Relaxed structures from a DFT study of gaseous AlCl2Br; name: bromodichloroaluminium

They can include metastable forms and fragments. An ion may have rearranged or come apart. Learned potentials proposed many of the starting structures.

The cation of AlCl2Br (1 Al, 1 Br and 2 Cl atoms, charge +1, doublet), relaxed in ωB97X-D3(BJ):
4
pbc="F F F"
Al -0.152 0.245 -0.171
Cl -0.988 -1.621 0.22
Cl -0.492 2.018 -1.049
Br 1.631 -0.642 0.999

The anion of AlCl2Br (1 Al, 1 Br and 2 Cl atoms, charge -1, doublet), relaxed in ωB97X-D3(BJ):
4
pbc="F F F"
Al -0.166 0.508 0.31
Cl 0.519 1.076 -1.688
Cl 1.503 -0.462 1.339
Br -1.855 -1.122 0.039
